Relaxed surfaces of SiGeO4 (C2/c)

Miller indices refer to the conventional cell with roughly a = 7.3 Å, b = 12.7 Å, c = 7.4 Å, beta = 120.4°. A slab's termination, or an adsorbate's site, needn't be the most stable one. Unless it was free, the lattice is the bulk crystal's, which may come from another functional.

A (130) slab (12 Ge, 48 O and 12 Si atoms), relaxed in r2SCAN with the first 28 atoms held:
72
Lattice="7.455 0 0 1.8696 11.2592 0 0 0 25.3988" pbc="T T F"
O 0.327 0.35 10.666
Si 3.709 7.193 10.807
Si 7.47 1.894 11.102
O 3.396 8.737 11.243
O 2.539 6.208 11.33
O 5.154 6.796 11.425
O 7.786 8.403 11.471
Si 3.705 0.521 12.035
O 7.453 5.278 12.036
O 7.02 11.06 12.177
O 4.912 4.279 12.64
Ge 1.585 5.627 12.645
Ge 5.866 5.716 12.585
O 3.724 1.976 12.699
O 7.451 1.976 12.699
Ge 3.451 9.495 12.814
Ge 7.732 9.584 12.754
O 4.405 10.932 12.758
O 2.297 4.151 13.222
Si 3.743 3.43 13.363
O 1.864 9.932 13.362
O 1.53 6.808 13.928
O 4.163 8.415 13.974
O 6.778 9.003 14.069
O 5.921 6.474 14.155
Si 7.432 2.057 14.296
Si 5.608 8.018 14.592
O 7.12 3.601 14.733
O 5.88 5.932 7.57
O 5.378 3.366 8.008
O 7.155 1.218 8.132
O 4.639 0.816 8.269
O 0.967 5.038 8.396
O 3.854 10.755 8.377
Si 5.757 1.963 8.676
Si 7.045 5.935 8.701
Ge 4.808 5.015 8.765
Ge 2.25 11.1 8.995
O 7.62 7.366 9.113
O 8.748 9.647 9.107
Ge 5.417 11.04 9.12
O 3.865 6.631 9.271
O 3.466 3.965 9.438
Ge 1.812 4.174 9.587
O 6.143 9.522 9.615
Si 7.581 8.79 9.842
O 6.236 5.103 9.852
O 6.067 2.18 10.305
O 3.253 0.747 10.519
O 1.168 2.949 10.571
O 6.279 1.002 14.828
O 4.194 3.204 14.88
O 1.381 1.771 15.094
O 3.081 10.107 15.547
Si 1.736 6.421 15.557
O 3.174 5.688 15.784
Ge 7.505 11.037 15.812
O 5.851 11.246 15.961
O 5.452 8.58 16.127
Ge 3.899 4.171 16.279
O 8.024 5.563 16.292
O 1.697 7.845 16.286
Ge 7.067 4.11 16.404
Ge 4.509 10.196 16.633
Si 1.69 1.988 16.723
Si 2.272 9.276 16.698
O 5.463 4.455 17.022
O 8.349 10.173 17.003
O 2.808 3.135 17.13
O 7.747 2.733 17.267
O 2.069 0.585 17.391
O 3.437 9.278 17.829
